Relaxed surfaces of CdTe4Hf10Be4Si8Ta2 (C2/m)

Miller indices refer to the conventional cell with roughly a = 7.3 Å, b = 7.3 Å, c = 20.1 Å, beta = 97.3°. A slab's termination, or an adsorbate's site, needn't be the most stable one. Unless it was free, the lattice is the bulk crystal's, which may come from another functional.

A (110) slab (12 Be, 3 Cd, 30 Hf, 24 Si, 6 Ta and 12 Te atoms), relaxed in r2SCAN+rVV10:
87
Lattice="5.1903 0 0 -1.2679 19.6252 0 0 0 30.2537" pbc="T T F"
Te -0.537 12.489 7.102
Be -0.712 14.749 7.675
Si 3.181 0.787 7.866
Hf 2.096 13.744 7.867
Si 0.633 4.107 8.122
Hf 0.649 1.454 8.216
Hf 3.275 3.379 8.299
Si 0.706 15.647 9.004
Si 3.285 18.763 8.961
Ta 3.283 16.152 9.328
Hf 0.68 18.277 9.274
Be 1.947 5.249 9.461
Te 1.986 7.596 9.529
Cd -0.612 9.84 9.481
Hf 4.552 5.997 9.664
Te 2.011 11.875 10.041
Hf -0.616 13.459 10.174
Be 1.935 14.274 10.362
Si 0.577 0.648 10.674
Hf 3.198 1.319 10.669
Ta 0.603 3.327 10.796
Si 3.192 4.025 10.848
Si 3.266 15.322 11.742
Hf 0.67 16.055 11.729
Hf 3.255 18.046 11.801
Si 0.661 18.727 11.867
Be 4.52 5.162 12.16
Hf 1.936 6.07 12.153
Te 4.544 7.562 12.238
Te -0.599 11.66 12.696
Hf 1.977 13.184 12.835
Be -0.611 14.042 12.911
Si 3.244 0.52 13.237
Hf 0.645 1.213 13.279
Hf 3.24 3.194 13.39
Si 0.644 3.926 13.4
Si 0.688 15.162 14.263
Ta 3.28 15.863 14.311
Hf 0.683 17.883 14.401
Si 3.281 18.542 14.433
Be 1.931 5.051 14.763
Hf 4.53 5.906 14.787
Te 1.952 7.444 14.868
Cd 4.562 9.478 15.127
Te 1.981 11.511 15.385
Hf -0.597 13.049 15.466
Be 2.002 13.904 15.491
Si 0.652 0.413 15.821
Hf 3.25 1.073 15.853
Ta 0.653 3.092 15.943
Si 3.244 3.793 15.99
Si 3.289 15.029 16.854
Hf 0.693 15.761 16.863
Hf 3.287 17.742 16.975
Si 0.689 18.435 17.017
Be 4.544 4.914 17.343
Hf 1.956 5.772 17.419
Te 4.532 7.295 17.558
Te -0.611 11.393 18.015
Hf 1.997 12.885 18.1
Be -0.587 13.793 18.093
Si 3.272 0.228 18.387
Hf 0.677 0.909 18.453
Hf 3.262 2.9 18.525
Si 0.666 3.634 18.511
Si 0.741 14.931 19.406
Ta 3.33 15.628 19.458
Hf 0.734 17.636 19.585
Si 3.356 18.307 19.58
Be 1.998 4.681 19.891
Hf 4.549 5.497 20.079
Te 1.921 7.081 20.213
Hf -0.62 12.959 20.589
Te 1.947 11.359 20.725
Cd 4.545 9.115 20.773
Be 1.986 13.707 20.793
Ta 0.65 2.804 20.926
Hf 3.253 0.678 20.98
Si 3.227 3.308 21.25
Si 0.648 0.192 21.292
Hf 0.657 15.577 21.955
Hf 3.283 17.501 22.038
Si 3.3 14.848 22.131
Hf 1.836 5.211 22.386
Si 0.752 18.168 22.387
Be 4.645 4.206 22.579
Te 4.469 6.467 23.152

A (11-1) slab (12 Be, 3 Cd, 30 Hf, 24 Si, 6 Ta and 12 Te atoms), relaxed in r2SCAN+rVV10 with the first 33 atoms held:
87
Lattice="5.1903 0 0 -1.2627 19.9735 0 0 0 30.3672" pbc="T T F"
Hf -0.605 14.061 12.393
Si 0.682 19.626 12.589
Te 1.975 12.525 12.689
Hf 3.277 18.954 12.73
Si 0.659 4.694 12.906
Hf 3.254 3.996 13.053
Cd -0.629 10.497 13.083
Hf 0.678 16.998 13.112
Si 3.274 16.3 13.26
Hf 0.655 2.039 13.435
Te 1.957 8.468 13.477
Si 3.251 1.367 13.576
Hf 4.538 6.932 13.773
Be 1.941 6.117 13.958
Be -0.624 15.391 14.775
Hf 1.973 14.532 14.925
Si 4.55 0.128 15.148
Te -0.614 13.035 15.23
Hf 0.691 19.462 15.269
Si 3.249 5.205 15.457
Ta 0.657 4.528 15.588
Ta 3.281 17.485 15.666
Si 0.689 16.808 15.797
Hf 3.247 2.55 15.986
Te 4.552 8.978 16.024
Si 0.651 1.911 16.106
Hf 1.965 7.48 16.33
Be 4.562 6.622 16.48
Be 1.997 15.896 17.296
Hf -0.6 15.081 17.482
Si 1.95 0.672 17.678
Hf 4.545 0 17.82
Te 1.981 13.545 17.778
Si 0.623 18.54 7.33
Cd 4.543 9.761 7.355
Si 0.672 3.562 7.737
Hf 3.289 17.93 7.789
Hf 3.323 2.938 8.072
Si 3.28 15.288 8.09
Hf 0.733 16.037 8.128
Si 3.268 0.332 8.227
Te 2.013 7.299 8.251
Hf 0.676 0.948 8.419
Be 1.981 5.012 8.749
Hf 4.587 5.78 8.77
Be -0.592 14.37 9.591
Hf 2.013 13.654 9.921
Te -0.571 12.056 9.995
Si 3.241 19.119 10.078
Hf 0.665 18.458 10.165
Si 3.225 4.168 10.389
Ta 0.633 3.496 10.512
Ta 3.248 16.486 10.597
Si 0.653 15.807 10.739
Hf 3.251 1.511 10.879
Te 4.563 7.936 10.885
Si 0.647 0.9 11.033
Hf 1.954 6.454 11.173
Be 4.543 5.599 11.395
Be 1.974 14.888 12.223
Si 0.677 5.681 17.934
Hf 3.27 4.974 18.126
Hf 0.694 18.023 18.19
Si 3.295 17.307 18.29
Hf 0.691 3.033 18.534
Cd -0.627 11.443 18.507
Si 3.313 2.334 18.659
Te 1.944 9.444 18.69
Be 2.007 7.043 19.004
Hf 4.565 7.879 18.963
Be -0.577 16.45 19.806
Hf 1.989 15.684 20.087
Hf 1.954 0.603 20.311
Si 4.544 1.131 20.546
Ta 0.66 5.477 20.485
Te -0.613 14.127 20.47
Ta 3.266 18.47 20.549
Si 3.235 6.075 20.659
Si 0.65 18.007 20.938
Hf 3.252 3.487 20.994
Hf 1.851 8.21 21.27
Si 0.707 2.954 21.366
Be 4.653 7.29 21.702
Te 4.482 9.618 21.674
Hf -0.752 16.321 22.365
Be 2.076 17.362 22.397
Te 1.887 15.251 23.339

A (111) slab (12 Be, 3 Cd, 30 Hf, 24 Si, 6 Ta and 12 Te atoms), relaxed in r2SCAN+rVV10:
87
Lattice="5.1903 0 0 -1.2731 20.6213 0 0 0 28.6805" pbc="T T F"
Te -0.551 15.881 7.284
Si 3.29 19.657 7.374
Te 2.127 10.536 7.498
Si 0.58 4.075 7.775
Hf 0.75 20.228 7.802
Be 1.86 8.328 8.016
Hf 2.026 17.296 8.073
Hf 3.221 4.567 8.215
Be -0.581 18.073 8.151
Si 1.947 2.173 8.332
Hf 4.55 1.53 8.438
Hf -0.483 9.378 8.504
Cd -0.492 12.632 8.775
Ta 0.706 6.42 9.025
Si 3.339 7.08 8.955
Te 1.994 14.842 9.825
Si 0.658 18.667 9.906
Ta 3.256 19.298 10.128
Si 3.208 3.039 10.336
Hf -0.618 16.307 10.321
Hf 0.633 3.699 10.56
Be 4.53 7.789 10.696
Be 1.962 17.091 10.688
Hf 1.95 0.606 10.787
Hf 1.939 8.489 10.932
Si 4.541 1.181 11.041
Te 4.541 10.134 11.232
Hf 3.221 5.582 11.262
Si 0.618 6.223 11.569
Te -0.605 13.934 12.262
Si 3.273 17.756 12.306
Hf 0.678 18.437 12.571
Si 0.641 2.226 12.78
Hf 1.972 15.373 12.804
Hf 3.241 2.834 13.028
Be 1.93 6.936 13.143
Be -0.627 16.174 13.104
Hf 3.26 20.311 13.245
Hf 4.522 7.773 13.403
Si 1.941 0.343 13.463
Ta 0.636 4.725 13.72
Te 1.944 9.2 13.891
Si 3.236 5.388 13.954
Cd -0.639 11.123 14.34
Si 0.676 16.858 14.727
Te 1.968 13.047 14.79
Ta 3.276 17.521 14.96
Si 3.244 1.282 15.217
Hf -0.61 14.473 15.277
Hf 0.652 1.935 15.435
Be 1.982 15.311 15.537
Be 4.54 6.072 15.576
Hf 0.671 19.413 15.652
Hf 1.94 6.873 15.876
Si 3.271 20.021 15.901
Hf 3.234 3.809 16.11
Si 0.639 4.491 16.375
Te 4.517 8.312 16.419
Si 3.294 16.023 17.111
Te -0.629 12.112 17.448
Hf 0.691 16.664 17.419
Si 0.644 0.444 17.64
Hf 1.973 13.757 17.749
Hf 3.235 1.019 17.894
Be 1.95 5.156 17.992
Be -0.618 14.457 17.984
Hf 3.279 18.547 18.121
Si 0.704 19.208 18.344
Hf 4.53 5.939 18.359
Ta 0.656 2.949 18.552
Si 3.254 3.579 18.774
Te 1.918 7.405 18.856
Si 0.573 15.166 19.725
Ta 3.206 15.827 19.656
Cd 4.404 9.615 19.905
Hf 0.635 0.095 20.242
Hf 4.395 12.869 20.176
Si 1.965 20.073 20.348
Be 4.493 4.174 20.53
Hf 0.691 17.679 20.466
Hf 1.886 4.951 20.608
Be 2.052 13.919 20.665
Hf 3.162 2.019 20.879
Si 3.332 18.171 20.906
Te 1.785 11.711 21.182
Si 0.623 2.59 21.306
Te 4.464 6.366 21.396

A (221) slab (20 Be, 5 Cd, 50 Hf, 40 Si, 10 Ta and 20 Te atoms), relaxed in r2SCAN+rVV10:
145
Lattice="5.1903 0 0 2.6493 39.9229 0 0 0 26.9631" pbc="T T F"
Te 2.123 9.358 6.828
Be 1.841 7.233 7.61
Be 3.224 27.273 7.658
Te 3.392 29.593 7.73
Si 1.945 22.754 7.784
Si 0.552 2.987 7.871
Hf 4.692 8.329 7.964
Cd 4.757 11.531 7.963
Si 5.896 17.797 7.991
Hf 6.007 28.139 8.116
Si 7.17 37.856 8.058
Hf 3.193 3.526 8.244
Hf 4.597 23.322 8.197
Te 2.027 13.98 8.368
Te 3.32 34.115 8.399
Hf 4.63 38.479 8.411
Ta 3.383 18.375 8.545
Si 3.311 20.943 8.545
Si 1.914 1.163 8.634
Si 4.625 25.928 8.618
Si 3.315 6.104 8.689
Hf 5.897 20.359 8.75
Hf 2.011 25.293 8.676
Hf 4.514 0.538 8.824
Ta 0.678 5.459 8.828
Hf 4.615 15.529 8.942
Be 2.042 16.285 8.9
Hf 5.902 35.593 9.027
Be 3.296 36.382 9.017
Be 4.504 7.014 10.334
Be 5.84 26.825 10.315
Hf 3.283 27.679 10.389
Si 3.177 2.264 10.533
Hf 1.917 7.737 10.485
Si 4.552 22.127 10.488
Cd 3.281 31.328 10.471
Te 4.51 9.398 10.585
Hf 1.978 22.789 10.628
Hf 0.603 2.938 10.682
Si 3.259 17.038 10.672
Te 5.917 29.234 10.741
Si 4.534 37.178 10.682
Hf 5.872 17.757 10.768
Ta 7.136 37.835 10.837
Te 4.606 13.271 10.99
Ta 4.591 24.74 11.122
Te 5.868 33.376 11.06
Hf 3.19 4.896 11.154
Hf 3.291 19.721 11.188
Hf 1.977 14.738 11.32
Si 2.001 25.419 11.306
Hf 4.561 39.824 11.258
Si 4.504 0.502 11.449
Si 0.588 5.566 11.379
Si 5.887 20.374 11.392
Hf 3.267 34.868 11.384
Be 4.581 15.586 11.599
Be 5.842 35.711 11.638
Be 3.319 26.31 12.803
Be 1.897 6.456 12.871
Hf 4.498 7.321 13.037
Si 2.006 21.528 13.005
Hf 5.915 27.139 13.027
Si 0.607 1.735 13.072
Si 5.897 16.458 13.12
Hf 3.212 2.366 13.223
Hf 4.606 22.201 13.154
Si 7.149 36.554 13.176
Ta 3.307 17.151 13.291
Te 3.302 28.641 13.327
Hf 4.558 37.262 13.348
Te 1.926 8.787 13.35
Cd 4.551 10.734 13.482
Te 1.986 12.68 13.613
Hf 2.003 24.128 13.615
Te 3.259 32.75 13.636
Ta 0.605 4.316 13.672
Hf 5.891 19.102 13.74
Si 3.206 5.009 13.843
Si 4.602 24.837 13.787
Hf 7.145 39.19 13.809
Hf 4.605 14.147 13.926
Si 3.305 19.733 13.892
Hf 5.836 34.251 13.936
Si 4.556 39.862 13.958
Be 2.015 15.012 14.092
Be 3.243 35.08 14.16
Be 5.909 25.679 15.325
Be 4.522 5.882 15.364
Si 4.599 20.966 15.514
Si 3.215 1.093 15.571
Hf 1.935 6.729 15.643
Si 3.324 15.901 15.584
Hf 3.294 26.523 15.579
Hf 2 21.566 15.705
Si 4.561 35.972 15.657
Hf 0.621 1.747 15.775
Hf 5.912 16.572 15.809
Ta 7.161 36.651 15.841
Te 5.884 28.014 15.903
Te 4.496 8.197 15.973
Ta 4.616 23.556 16.126
Hf 3.23 3.711 16.195
Te 5.834 32.156 16.223
Si 0.653 4.43 16.291
Hf 3.309 18.53 16.281
Si 2.027 24.213 16.281
Hf 4.583 38.601 16.336
Te 4.592 12.07 16.378
Si 5.925 19.204 16.43
Hf 1.995 13.73 16.478
Cd 3.28 30.063 16.492
Si 7.2 39.263 16.475
Be 4.598 14.454 16.629
Hf 3.278 33.711 16.574
Be 5.911 34.565 16.648
Be 3.266 25.008 17.946
Hf 5.85 25.797 17.937
Hf 4.487 5.939 18.021
Be 1.87 5.183 18.063
Ta 3.234 16.008 18.135
Hf 4.588 20.93 18.139
Hf 3.205 1.109 18.214
Si 5.787 15.364 18.274
Si 1.998 20.305 18.33
Si 7.127 35.463 18.346
Hf 4.551 36.097 18.287
Si 0.601 0.525 18.418
Ta 0.529 3.093 18.418
Te 1.885 7.488 18.596
Hf 1.931 22.912 18.552
Te 3.242 27.276 18.564
Hf 5.909 17.942 18.719
Hf 5.745 33.252 18.848
Hf 7.155 38.068 18.767
Si 4.582 23.534 18.905
Si 3.207 3.671 18.972
Cd 4.346 9.937 19
Hf 4.41 13.138 18.999
Si 3.36 18.48 19.093
Te 3.169 31.797 19.233
Si 4.616 38.636 19.179
Be 3.337 34.118 19.305
Be 2.071 14.235 19.353
Te 1.79 12.11 20.135

A (11-2) slab (12 Be, 3 Cd, 30 Hf, 24 Si, 6 Ta and 12 Te atoms), relaxed in r2SCAN+rVV10 with the first 31 atoms held:
87
Lattice="5.1903 0 0 -1.2575 21.6012 0 0 0 29.7454" pbc="T T F"
Te 4.552 10.018 12.206
Si 3.249 6.217 12.544
Ta 0.657 5.59 12.83
Te 1.981 14.869 12.834
Hf 1.965 8.634 12.855
Be 4.562 7.835 13.203
Si 4.55 1.211 13.439
Hf 1.954 0.618 13.707
Hf 3.247 3.762 13.683
Cd -0.624 12.99 13.695
Si 0.651 3.169 13.95
Be -0.619 18.146 14.186
Hf 1.978 17.347 14.534
Te 1.963 11.112 14.556
Ta 3.286 20.391 14.559
Si 0.694 19.764 14.846
Si 0.664 7.309 14.89
Hf 3.26 6.666 15.198
Hf 4.543 9.689 15.205
Te -0.609 15.963 15.184
Be 1.946 8.94 15.577
Si 1.95 2.335 15.77
Hf 0.661 4.854 16.03
Hf 4.545 1.716 16.066
Si 3.256 4.234 16.325
Be 2.002 19.231 16.518
Te -0.633 12.208 16.911
Hf -0.595 18.482 16.89
Hf 0.689 21.505 16.897
Si 3.284 20.862 17.205
Te 1.986 17.059 17.54
Te 4.582 7.607 7.369
Si 3.24 3.857 7.785
Hf 1.974 6.298 8.26
Cd -0.595 10.899 8.323
Ta 0.737 3.387 8.439
Be 4.602 5.493 8.377
Si 3.235 20.508 8.599
Si 0.66 0.875 8.953
Hf 3.247 1.501 9.03
Hf 0.687 20.08 9.077
Be -0.722 16.185 9.342
Te 1.954 8.906 9.813
Te -0.552 13.942 9.984
Hf 2.086 15.402 10.001
Si 0.704 17.637 10.017
Ta 3.277 18.261 10.047
Si 0.629 5.138 10.247
Hf 4.524 7.481 10.423
Hf 3.24 4.463 10.496
Be 1.938 6.756 10.87
Si 1.898 0.167 11.058
Hf 0.649 2.632 11.296
Hf 3.257 21.125 11.356
Si 3.246 2.037 11.626
Be 1.928 17.111 11.871
Hf -0.634 16.317 12.122
Hf 0.67 19.337 12.205
Si 3.262 18.704 12.56
Si 3.264 8.375 17.221
Ta 0.67 7.775 17.542
Hf 1.961 10.743 17.597
Be 4.582 9.992 17.896
Si 4.554 3.389 18.133
Hf 1.951 2.839 18.425
Hf 3.262 5.938 18.407
Si 0.685 5.326 18.652
Cd -0.766 15.015 18.77
Be -0.597 20.339 18.884
Ta 4.565 0.982 19.248
Hf 1.992 19.573 19.303
Si 1.973 0.369 19.528
Si 0.592 9.485 19.725
Hf 4.395 11.841 19.742
Hf 3.215 8.823 19.803
Te -0.617 18.178 19.92
Te 1.806 13.217 20.251
Be 2.032 10.952 20.432
Hf 0.663 6.995 20.632
Hf 4.532 3.968 20.686
Si 1.946 4.606 20.723
Si 3.321 6.518 21.176
Be 1.953 21.535 21.33
Hf 1.874 2.108 21.491
Hf -0.652 20.78 21.476
Si 4.524 1.582 21.961
Te 1.931 19.432 22.345
